Relaxed structures from a DFT study of an adlayer of OH on Ni/Si-terminated NiSi(010) (axes b < a < c)

They can include metastable forms and reference structures, such as a clean host or a free molecule. Learned potentials proposed many of the starting structures, and made any amorphous part.

A slab (H14Ni40O14Si40), relaxed in rev-vdW-DF2 with the first 32 atoms held:
108
Lattice="11.2008 0 0 -5.6004 10.3126 0 0 0 22.5" pbc="T T F"
Ni 1.742 0.04 6
Ni 7.342 0.04 6
Si -0.473 0.931 6
Si 5.128 0.931 6
Ni 1.058 2.618 6
Ni 6.659 2.618 6
Si 3.273 3.509 6
Si 8.873 3.509 6
Ni 1.742 5.196 6
Ni 7.343 5.196 6
Si -0.473 6.087 6
Si 5.128 6.087 6
Ni 1.058 7.774 6
Ni 6.659 7.774 6
Si -2.328 8.666 6
Si 3.273 8.666 6
Si 2.328 1.647 7.682
Si 7.928 1.647 7.682
Ni -1.058 2.538 7.682
Ni 4.542 2.538 7.682
Si 0.473 4.225 7.682
Si 6.073 4.225 7.682
Ni -1.742 5.117 7.682
Ni 3.858 5.117 7.682
Si -3.273 6.803 7.682
Si 2.328 6.803 7.682
Ni -1.058 7.695 7.682
Ni 4.542 7.695 7.682
Si 0.473 9.382 7.682
Si 6.073 9.382 7.682
Ni -1.742 10.273 7.682
Ni 3.858 10.273 7.682
Ni 1.753 0.038 9.327
Ni 7.322 0.039 9.334
Ni 7.377 5.221 9.328
Si 5.167 6.12 9.306
Ni 1.057 7.798 9.321
Ni 6.7 7.81 9.341
Si 5.056 0.914 9.41
Si 10.682 0.919 9.414
Ni 1.064 2.599 9.362
Ni 6.636 2.615 9.358
Si 3.267 3.505 9.351
Si 8.884 3.548 9.395
Ni 1.723 5.204 9.354
Si -0.539 6.102 9.392
Si -2.276 8.706 9.421
Si 3.325 8.761 9.399
Si 2.484 6.874 10.832
Si 7.996 1.616 10.91
Si 0.285 4.241 10.9
Si 6.025 4.307 10.944
Si 2.45 1.605 10.968
Ni -1.117 2.489 11.036
Ni 3.905 5.134 10.978
Si -3.215 6.827 10.982
Ni 4.609 7.701 10.989
Si 0.378 9.402 10.975
Si 6.061 9.457 11.007
Ni 4.573 2.551 11.07
Ni -1.044 7.621 11.069
Ni -1.749 10.142 11.349
Ni -1.794 5.068 11.398
Ni 3.899 10.225 11.358
Ni 1.75 5.251 12.172
Ni 1.138 2.765 12.288
Ni 7.231 0.138 12.417
Ni 6.747 2.745 12.379
Ni 1.209 7.843 12.361
Ni 1.663 0.191 12.52
Ni 7.159 5.329 12.493
Ni 6.651 7.865 12.486
Si 3.205 3.597 12.647
Si 5.111 6.168 12.631
Si -0.323 1.138 12.726
Si 5.243 1.088 12.689
Si -0.23 6.152 12.693
Si 3.457 9.298 13.475
Si -2.216 4.15 13.554
Si -2.217 9.278 13.584
O 7.963 2.823 13.92
O -3.212 7.942 13.901
O 2.486 7.936 13.856
H 3.024 7.107 14.021
H 8.289 1.935 14.218
O 4.444 6.187 14.207
H -2.914 7.048 14.219
O 3.715 3.67 14.268
O -0.476 6.45 14.348
O 8.08 0.112 14.389
O -0.631 1.342 14.391
O 4.918 1.332 14.36
O 8.058 5.348 14.429
O 2.414 0.064 14.498
H 4.192 5.255 14.486
O 4.782 9.002 14.478
H 2.851 0.925 14.65
H 4.261 2.898 14.565
O -0.894 9.046 14.588
H -0.66 2.991 14.747
O -0.976 3.927 14.656
H -0.617 8.096 14.684
H 4.855 8.085 14.812
H 5.068 0.504 14.875
H 10.813 0.549 14.918
H -0.45 5.618 14.881
H 1.903 9.987 15.044
H 7.532 4.997 15.171

A slab (H14Ni40O14Si40), relaxed in rev-vdW-DF2 with the first 32 atoms held:
108
Lattice="11.2008 0 0 -5.6004 10.3126 0 0 0 22.5" pbc="T T F"
Ni 1.742 0.04 6
Ni 7.342 0.04 6
Si -0.473 0.931 6
Si 5.128 0.931 6
Ni 1.058 2.618 6
Ni 6.659 2.618 6
Si 3.273 3.509 6
Si 8.873 3.509 6
Ni 1.742 5.196 6
Ni 7.343 5.196 6
Si -0.473 6.087 6
Si 5.128 6.087 6
Ni 1.058 7.774 6
Ni 6.659 7.774 6
Si -2.328 8.666 6
Si 3.273 8.666 6
Si 2.328 1.647 7.682
Si 7.928 1.647 7.682
Ni -1.058 2.538 7.682
Ni 4.542 2.538 7.682
Si 0.473 4.225 7.682
Si 6.073 4.225 7.682
Ni -1.742 5.117 7.682
Ni 3.858 5.117 7.682
Si -3.273 6.803 7.682
Si 2.328 6.803 7.682
Ni -1.058 7.695 7.682
Ni 4.542 7.695 7.682
Si 0.473 9.382 7.682
Si 6.073 9.382 7.682
Ni -1.742 10.273 7.682
Ni 3.858 10.273 7.682
Ni 1.752 0.036 9.328
Ni 7.321 0.036 9.332
Si 3.266 3.509 9.348
Ni 7.38 5.221 9.325
Si 5.166 6.126 9.309
Ni 1.058 7.796 9.318
Ni 6.701 7.813 9.347
Si 5.051 0.914 9.413
Si 10.685 0.91 9.418
Ni 1.064 2.595 9.364
Ni 6.635 2.614 9.356
Si 8.885 3.547 9.394
Ni 1.724 5.208 9.353
Si -0.542 6.105 9.387
Si -2.275 8.71 9.429
Si 3.334 8.763 9.404
Si 2.486 6.886 10.838
Si 8.005 1.614 10.894
Si 0.268 4.24 10.878
Si 6.031 4.318 10.939
Si 2.446 1.595 10.971
Ni -1.117 2.476 11.034
Ni 3.908 5.142 10.986
Si -3.22 6.821 10.988
Ni 4.615 7.707 11.007
Si 0.369 9.394 10.959
Si -5.12 9.46 11.033
Ni 4.576 2.553 11.063
Ni -1.05 7.613 11.065
Ni -1.809 5.053 11.406
Ni -1.739 10.154 11.378
Ni 3.912 10.218 11.372
Ni 1.736 5.25 12.149
Ni 1.106 2.761 12.266
Ni 7.232 0.137 12.379
Ni 6.756 2.75 12.352
Ni 1.181 7.838 12.36
Ni 7.153 5.33 12.509
Ni 6.667 7.864 12.506
Ni 1.675 0.204 12.554
Si 3.168 3.58 12.588
Si 5.114 6.176 12.643
Si 5.255 1.101 12.719
Si -0.241 6.129 12.691
Si -0.326 1.126 12.753
Si 3.4 9.302 13.491
Si -2.227 4.137 13.566
Si -2.114 9.311 13.614
O 7.945 2.817 13.903
O 2.452 7.926 13.858
O -3.175 7.982 13.914
H 2.995 7.102 14.013
H 8.227 1.916 14.213
O 4.429 6.179 14.221
H -2.868 7.085 14.206
O 3.6 3.59 14.292
O 8.009 0.127 14.369
O -0.658 1.325 14.42
O 5.088 1.35 14.354
O 8.052 5.341 14.436
O -0.464 6.37 14.354
O 2.529 0.146 14.479
H 4.157 5.262 14.496
O 4.705 9.024 14.548
H 4.529 2.137 14.569
O -0.803 8.97 14.56
O -1.003 3.886 14.684
H -0.615 8.002 14.666
H -0.729 2.936 14.781
H 2.776 3.447 14.798
H 10.584 0.492 14.939
H -0.467 5.521 14.864
H 4.77 8.102 14.87
H 1.686 10.076 14.922
H -3.648 10.036 15.143
H 7.518 4.987 15.171

A slab (H16Ni40O16Si40), relaxed in rev-vdW-DF2 with the first 32 atoms held:
112
Lattice="11.2008 0 0 -5.6004 10.3126 0 0 0 22.5" pbc="T T F"
Ni 1.742 0.04 6
Ni 7.342 0.04 6
Si -0.473 0.931 6
Si 5.128 0.931 6
Ni 1.058 2.618 6
Ni 6.659 2.618 6
Si 3.273 3.509 6
Si 8.873 3.509 6
Ni 1.742 5.196 6
Ni 7.343 5.196 6
Si -0.473 6.087 6
Si 5.128 6.087 6
Ni 1.058 7.774 6
Ni 6.659 7.774 6
Si -2.328 8.666 6
Si 3.273 8.666 6
Si 2.328 1.647 7.682
Si 7.928 1.647 7.682
Ni -1.058 2.538 7.682
Ni 4.542 2.538 7.682
Si 0.473 4.225 7.682
Si 6.073 4.225 7.682
Ni -1.742 5.117 7.682
Ni 3.858 5.117 7.682
Si -3.273 6.803 7.682
Si 2.328 6.803 7.682
Ni -1.058 7.695 7.682
Ni 4.542 7.695 7.682
Si 0.473 9.382 7.682
Si 6.073 9.382 7.682
Ni -1.742 10.273 7.682
Ni 3.858 10.273 7.682
Ni 1.747 0.047 9.322
Ni 7.348 0.048 9.322
Ni 1.068 2.627 9.347
Ni 6.668 2.627 9.347
Ni 1.747 5.204 9.322
Ni 7.348 5.204 9.322
Ni 1.068 7.784 9.347
Ni 6.668 7.784 9.347
Si 5.077 0.938 9.391
Si 10.677 0.938 9.39
Si 3.313 3.568 9.408
Si 8.913 3.568 9.408
Si -0.524 6.094 9.391
Si 5.077 6.094 9.391
Si -2.288 8.724 9.409
Si 3.313 8.724 9.408
Si 2.449 1.642 10.888
Si 8.049 1.642 10.888
Si 0.384 4.292 10.93
Si 5.985 4.292 10.93
Si -3.152 6.798 10.888
Si 2.448 6.799 10.888
Si 0.385 9.448 10.93
Si 5.985 9.447 10.929
Ni -1.037 2.512 11.04
Ni 4.563 2.513 11.041
Ni -1.037 7.668 11.041
Ni 4.563 7.668 11.04
Ni -1.722 5.06 11.363
Ni 3.878 5.06 11.362
Ni -1.722 10.216 11.364
Ni 3.878 10.216 11.361
Ni 1.165 2.754 12.335
Ni 6.766 2.754 12.336
Ni 1.165 7.91 12.337
Ni 6.765 7.91 12.336
Ni 1.644 0.161 12.384
Ni 7.246 0.161 12.384
Ni 1.644 5.317 12.384
Ni 7.245 5.317 12.385
Si -0.323 1.107 12.714
Si 5.278 1.107 12.715
Si -0.323 6.264 12.716
Si 5.277 6.263 12.715
Si -2.194 4.139 13.508
Si 3.406 4.138 13.506
Si -2.195 9.296 13.508
Si 3.408 9.294 13.506
O 2.369 2.833 13.887
O 7.971 2.833 13.888
O -3.232 7.99 13.887
O 2.371 7.989 13.888
H 2.658 1.925 14.176
H 8.261 1.926 14.176
H -2.942 7.083 14.176
H 2.661 7.081 14.175
O 2.461 0.189 14.365
O 8.065 0.186 14.365
O -0.565 1.354 14.385
O 5.037 1.353 14.385
O 2.463 5.342 14.364
O 8.063 5.344 14.365
O -0.564 6.511 14.386
O 5.034 6.509 14.385
O -0.955 3.934 14.625
O 4.646 3.934 14.622
O -0.959 9.091 14.628
O 4.649 9.09 14.619
H -0.673 2.988 14.742
H 4.929 2.988 14.739
H -0.675 8.145 14.743
H 4.929 8.143 14.739
H 4.978 0.508 14.892
H 10.578 0.51 14.892
H -0.622 5.667 14.894
H 4.976 5.665 14.892
H 1.851 4.968 15.026
H 7.451 4.972 15.028
H -3.753 10.129 15.026
H 1.853 10.125 15.027

A slab (H16Ni40O16Si40), relaxed in rev-vdW-DF2 with the first 32 atoms held:
112
Lattice="11.2008 0 0 -5.6004 10.3126 0 0 0 22.5" pbc="T T F"
Ni 1.742 0.04 6
Ni 7.342 0.04 6
Si -0.473 0.931 6
Si 5.128 0.931 6
Ni 1.058 2.618 6
Ni 6.659 2.618 6
Si 3.273 3.509 6
Si 8.873 3.509 6
Ni 1.742 5.196 6
Ni 7.343 5.196 6
Si -0.473 6.087 6
Si 5.128 6.087 6
Ni 1.058 7.774 6
Ni 6.659 7.774 6
Si -2.328 8.666 6
Si 3.273 8.666 6
Si 2.328 1.647 7.682
Si 7.928 1.647 7.682
Ni -1.058 2.538 7.682
Ni 4.542 2.538 7.682
Si 0.473 4.225 7.682
Si 6.073 4.225 7.682
Ni -1.742 5.117 7.682
Ni 3.858 5.117 7.682
Si -3.273 6.803 7.682
Si 2.328 6.803 7.682
Ni -1.058 7.695 7.682
Ni 4.542 7.695 7.682
Si 0.473 9.382 7.682
Si 6.073 9.382 7.682
Ni -1.742 10.273 7.682
Ni 3.858 10.273 7.682
Ni 1.756 0.042 9.317
Ni 7.341 0.055 9.34
Ni 1.079 2.635 9.348
Ni 6.664 2.629 9.335
Ni 1.749 5.208 9.32
Ni 7.337 5.203 9.318
Ni 1.065 7.78 9.342
Si -0.506 0.943 9.374
Si 5.079 0.926 9.388
Si 3.309 3.567 9.412
Si 8.913 3.584 9.401
Si -0.521 6.088 9.392
Si 5.065 6.097 9.396
Ni 6.673 7.782 9.358
Si -2.278 8.72 9.411
Si 3.297 8.722 9.399
Si 2.444 1.622 10.893
Si 8.06 1.688 10.879
Si 5.96 4.282 10.916
Si -3.123 6.776 10.862
Si 2.428 6.799 10.911
Si 0.372 9.424 10.938
Si 5.983 9.458 10.921
Ni -1.014 2.537 11.006
Ni 4.561 2.488 11.021
Si 0.41 4.312 10.951
Ni -1.027 7.646 11.047
Ni 4.55 7.682 11.029
Ni 3.888 10.258 11.304
Ni -1.708 5.047 11.399
Ni 3.867 5.063 11.381
Ni -1.752 10.185 11.374
Ni 7.268 0.165 12.335
Ni 1.201 2.769 12.342
Ni 6.737 2.75 12.331
Ni 7.234 5.323 12.346
Ni 6.782 7.903 12.287
Ni 1.608 0.154 12.416
Ni 1.651 5.325 12.44
Ni 1.16 7.915 12.384
Si 5.282 1.063 12.695
Si -0.332 1.171 12.692
Si -0.327 6.255 12.748
Si 5.268 6.274 12.713
Si 3.376 9.302 13.415
Si -2.223 9.283 13.526
Si 3.488 4.175 13.574
Si 8.911 4.179 13.573
O 7.921 2.829 13.883
O 2.42 2.86 13.877
O -3.278 7.987 13.892
O 2.405 7.994 13.928
H 5.565 9.134 13.894
H 8.223 1.932 14.188
H 2.708 1.956 14.17
H -3.028 7.072 14.204
H 2.708 7.084 14.198
O 2.479 0.204 14.385
O 8.119 0.176 14.389
O 5.086 1.26 14.372
O -0.601 1.458 14.358
O 2.504 5.345 14.409
O 7.931 5.368 14.386
O 5.038 6.449 14.359
O -0.598 6.495 14.411
O 4.736 9.085 14.441
O 4.766 3.848 14.568
H 4.953 7.393 14.644
O -0.993 9.047 14.644
H 4.943 2.881 14.697
O -1.074 3.987 14.714
H -0.739 3.051 14.767
H -0.721 8.095 14.761
H 5.006 0.403 14.858
H 10.398 0.659 14.888
H 7.164 5.05 14.907
H -0.657 5.642 14.911
H 1.856 10.101 14.992
H 1.923 4.971 15.099
H -3.639 10.197 15.148
